Relaxed surfaces of CuTi2Al2Co3 (Pn-3m)

Miller indices refer to the conventional cell with roughly a = 5.9 Å. A slab's termination, or an adsorbate's site, needn't be the most stable one. Unless it was free, the lattice is the bulk crystal's, which may come from another functional.

A (110) slab (24 Al, 36 Co, 12 Cu and 24 Ti atoms), relaxed in r2SCAN with the first 32 atoms held:
96
Lattice="8.3249 0 0 0 11.6965 0 0 0 25.071" pbc="T T F"
Ti 0 0 11.498
Ti 4.162 0 11.498
Co 2.081 1.445 11.498
Co 6.244 1.445 11.498
Al 0 2.924 11.498
Al 4.162 2.924 11.498
Co 2.081 4.404 11.498
Co 6.244 4.404 11.498
Ti 0 5.848 11.498
Ti 4.162 5.848 11.498
Co 2.081 7.293 11.498
Co 6.244 7.293 11.498
Al 0 8.772 11.498
Al 4.162 8.772 11.498
Co 2.081 10.252 11.498
Co 6.244 10.252 11.498
Al 2.081 0 13.573
Al 6.244 0 13.573
Cu 0 1.474 13.573
Co 4.162 1.459 13.573
Ti 2.081 2.924 13.573
Ti 6.244 2.924 13.573
Co 0 4.389 13.573
Cu 4.162 4.374 13.573
Al 2.081 5.848 13.573
Al 6.244 5.848 13.573
Cu 0 7.322 13.573
Co 4.162 7.307 13.573
Ti 2.081 8.772 13.573
Ti 6.244 8.772 13.573
Co 0 10.238 13.573
Cu 4.162 10.223 13.573
Ti 0 0.096 7.316
Al 0 2.935 7.325
Al 4.162 2.914 7.325
Ti 4.162 5.752 7.316
Ti 0 5.945 7.316
Al 0 8.783 7.325
Al 4.162 8.762 7.325
Ti 4.162 11.6 7.316
Co 2.06 1.508 7.482
Co 6.265 1.508 7.482
Co 2.102 4.34 7.482
Co 6.222 4.34 7.482
Co 2.06 7.356 7.482
Co 6.265 7.356 7.482
Co 2.102 10.188 7.482
Co 6.222 10.188 7.482
Al 2.081 0 9.417
Al 6.244 0 9.417
Co 0 1.422 9.411
Cu 4.162 1.439 9.406
Ti 2.081 2.924 9.423
Ti 6.244 2.924 9.423
Cu 0 4.409 9.406
Co 4.162 4.426 9.411
Al 2.081 5.848 9.417
Al 6.244 5.848 9.417
Co 0 7.271 9.411
Cu 4.162 7.287 9.406
Ti 2.081 8.772 9.423
Ti 6.244 8.772 9.423
Cu 0 10.258 9.406
Co 4.162 10.274 9.411
Al 0 2.928 15.646
Al 4.162 2.92 15.646
Al 0 8.776 15.646
Al 4.162 8.769 15.646
Ti 4.162 0.004 15.652
Co 2.084 1.46 15.66
Co 6.241 1.46 15.66
Co 2.078 4.388 15.66
Co 6.247 4.388 15.66
Ti 0 5.844 15.652
Ti 4.162 5.852 15.652
Co 2.084 7.308 15.66
Co 6.241 7.308 15.66
Co 2.078 10.236 15.66
Co 6.247 10.236 15.66
Ti 0 11.692 15.652
Co 0 1.425 17.64
Co 4.162 4.423 17.64
Co 0 7.274 17.64
Co 4.162 10.271 17.64
Al 2.081 0 17.732
Al 6.244 0 17.732
Cu 4.162 1.446 17.696
Ti 2.081 2.924 17.654
Ti 6.244 2.924 17.654
Cu 0 4.403 17.696
Al 2.081 5.848 17.732
Al 6.244 5.848 17.732
Cu 4.162 7.294 17.696
Ti 2.081 8.772 17.654
Ti 6.244 8.772 17.654
Cu 0 10.251 17.696

A (210) slab (16 Al, 24 Co, 8 Cu and 16 Ti atoms, net moment 0.1 μB), relaxed in r2SCAN with the first 28 atoms held:
64
Lattice="5.8767 0 0 0.0198 13.0898 0 0 0 25.2022" pbc="T T F"
Co 1.464 5.87 10.631
Co 4.403 5.857 10.624
Co 1.474 12.402 10.624
Cu 4.412 12.428 10.637
Ti 2.928 3.907 11.288
Al 5.867 3.907 11.288
Al 2.938 10.451 11.288
Ti 5.877 10.451 11.288
Co 4.393 1.943 11.946
Cu 1.464 8.475 11.939
Co 1.454 1.956 11.953
Co 4.403 8.501 11.953
Al 2.928 6.519 12.601
Ti 5.867 6.519 12.601
Ti 2.938 13.064 12.601
Al 5.877 13.064 12.601
Co 1.454 4.538 13.25
Co 4.403 11.083 13.25
Cu 4.393 4.564 13.263
Co 1.464 11.096 13.256
Al 2.918 2.587 13.914
Ti 5.857 2.587 13.914
Ti 2.928 9.132 13.914
Al 5.867 9.132 13.914
Cu 1.444 0.611 14.565
Co 4.383 0.637 14.578
Co 1.454 7.182 14.578
Co 4.393 7.169 14.572
Al 2.935 9.15 7.466
Ti 0.103 9.275 7.491
Cu 4.463 7.249 8.036
Co 1.449 7.262 8.122
Co 1.355 0.729 8.163
Co 4.489 0.879 8.17
Ti 2.835 11.854 8.566
Al 5.838 11.875 8.646
Ti 0.008 5.23 8.71
Al 2.945 5.253 8.655
Cu 1.501 3.232 9.233
Co 4.433 9.848 9.288
Co 1.437 9.868 9.325
Co 4.373 3.271 9.364
Al 2.921 1.294 10.001
Ti 5.874 1.314 10.027
Ti 2.947 7.833 9.991
Al 5.867 7.845 10.004
Ti 2.903 5.194 15.203
Al 5.872 5.175 15.222
Al 2.937 11.743 15.193
Ti 5.852 11.725 15.188
Co 1.442 3.211 15.839
Co 4.433 3.221 15.826
Co 1.511 9.715 15.919
Cu 4.36 9.708 15.923
Ti 0.017 7.694 16.525
Ti 2.992 1.308 16.567
Al 5.864 1.275 16.56
Al 2.925 7.703 16.581
Co 4.312 5.619 17.065
Co 1.445 12.326 17.062
Co 4.413 12.348 17.052
Cu 1.516 5.594 17.185
Al 5.843 10.507 17.765
Ti 2.838 10.581 17.801

A (221) slab (24 Al, 36 Co, 12 Cu and 24 Ti atoms, net moment 2.7 μB), relaxed in r2SCAN with the first 40 atoms held:
96
Lattice="8.3249 0 0 4.1624 12.4104 0 0 0 25.9445" pbc="T T F"
Co 2.081 5.487 10.765
Co 6.244 5.487 10.765
Cu 4.162 11.719 10.775
Co 8.325 11.705 10.77
Ti 2.081 0.676 11.26
Ti 6.244 0.676 11.26
Al 4.162 6.881 11.26
Al 8.325 6.881 11.26
Cu 4.162 2.043 11.745
Co 8.325 2.057 11.75
Co 6.244 8.276 11.754
Co 10.406 8.276 11.754
Al 2.081 3.432 12.237
Al 6.244 3.432 12.237
Ti 4.162 9.637 12.237
Ti 8.325 9.637 12.237
Co 4.162 4.807 12.725
Cu 8.325 4.821 12.73
Co 6.244 10.998 12.72
Co 10.406 10.998 12.72
Ti 2.081 6.188 13.215
Ti 6.244 6.188 13.215
Al 4.162 12.393 13.215
Al 8.325 12.393 13.215
Co 2.081 1.377 13.709
Co 6.244 1.377 13.709
Cu 4.162 7.555 13.699
Co 8.325 7.569 13.704
Ti 4.162 2.738 14.192
Ti 8.325 2.738 14.192
Al 6.244 8.944 14.192
Al 10.406 8.944 14.192
Co 2.081 4.1 14.675
Co 6.244 4.1 14.675
Co 4.162 10.319 14.68
Cu 8.325 10.333 14.685
Al 4.162 5.494 15.17
Al 8.325 5.494 15.17
Ti 6.244 11.7 15.17
Ti 10.406 11.7 15.17
Ti 2.209 1.964 7.539
Ti 6.116 1.963 7.539
Al 8.325 8.301 7.479
Al 4.162 8.423 7.469
Cu 8.325 3.43 7.866
Co 4.162 3.429 8.047
Co 6.25 9.675 7.989
Co 10.4 9.675 7.989
Al 2.045 4.826 8.31
Al 6.279 4.826 8.31
Ti 4.162 11.094 8.265
Ti 8.325 11.161 8.304
Cu 4.162 6.138 8.742
Co 2.098 0.045 8.905
Co 6.227 0.045 8.905
Co 8.325 6.18 8.916
Ti 6.245 7.568 9.232
Ti 10.404 7.568 9.232
Al 4.162 1.348 9.342
Al 8.325 1.35 9.266
Co 2.07 2.732 9.775
Co 6.254 2.732 9.775
Co 4.162 9.028 9.837
Cu 8.325 8.996 9.82
Ti 4.162 4.135 10.29
Ti 8.325 4.119 10.253
Al 6.246 10.342 10.291
Al 10.404 10.342 10.291
Cu 8.325 0.645 15.617
Co 6.242 6.878 15.628
Co 10.407 6.878 15.628
Co 4.163 0.679 15.685
Al 2.082 2.036 16.121
Al 6.244 2.036 16.121
Ti 8.325 8.233 16.153
Ti 4.162 8.262 16.153
Co 8.325 3.436 16.698
Co 6.242 9.625 16.662
Co 10.406 9.627 16.661
Cu 4.163 3.433 16.824
Ti 2.085 4.818 17.037
Ti 6.241 4.819 17.038
Al 4.162 10.971 17.12
Al 8.325 10.957 17.11
Co 4.162 6.244 17.513
Co 6.276 12.339 17.504
Co 10.375 12.339 17.504
Cu 8.325 6.157 17.615
Ti 4.163 1.181 18.028
Ti 8.325 1.343 18.039
Al 6.243 7.51 18.02
Al 10.408 7.51 18.02
Co 1.975 2.624 18.445
Co 6.35 2.624 18.446
Co 8.325 8.825 18.422
Cu 4.162 8.805 18.476

A (100) slab (8 Al, 12 Co, 4 Cu and 8 Ti atoms, net moment 1.4 μB), relaxed in r2SCAN with the first 16 atoms held:
32
Lattice="5.8767 0 0 -0.0198 5.8766 0 0 0 24.9462" pbc="T T F"
Ti 0 0 10.274
Al 2.938 0 10.274
Al -0.01 2.938 10.274
Ti 2.928 2.938 10.274
Co 1.464 1.469 11.733
Co 4.403 1.469 11.719
Co 1.454 4.407 11.719
Cu 4.393 4.407 11.748
Al 0 0 13.198
Ti 2.938 0 13.198
Ti -0.01 2.938 13.198
Al 2.928 2.938 13.198
Cu 1.464 1.469 14.649
Co 4.403 1.469 14.678
Co 1.454 4.407 14.678
Co 4.393 4.407 14.663
Al 0.018 0.018 7.364
Al 2.911 2.921 7.364
Ti 5.778 3.027 7.355
Ti 3.007 5.788 7.355
Cu 1.464 1.469 8.758
Co 4.403 1.469 8.765
Co 1.454 4.407 8.765
Co 4.393 4.407 8.776
Ti 2.936 2.946 16.167
Al 5.857 2.948 16.16
Al 2.928 5.867 16.16
Ti 5.849 5.869 16.167
Co 1.464 1.469 17.46
Co 4.403 1.469 17.504
Co 1.454 4.407 17.504
Cu 4.393 4.407 17.669
